Relaxed crystal structures

PbGe7O16 (Immm), relaxed in r2SCAN:
{"group": "Immm", "cell": {"a": 6.396, "b": 6.317, "c": 11.728}, "sites": [["Ge", "2a", 0, 0, 0], ["Ge", "4i", 0, 0, 0.244], ["Ge", "4j", 0.5, 0, 0.1286], ["Ge", "4j", 0.5, 0, 0.3731], ["Pb", "2c", 0.5, 0.5, 0], ["O", "4e", 0.3109, 0, 0], ["O", "4f", 0.1771, 0.5, 0], ["O", "8l", 0, 0.2047, 0.3591], ["O", "8l", 0, 0.1918, 0.1225], ["O", "8m", 0.3059, 0, 0.2523]]}
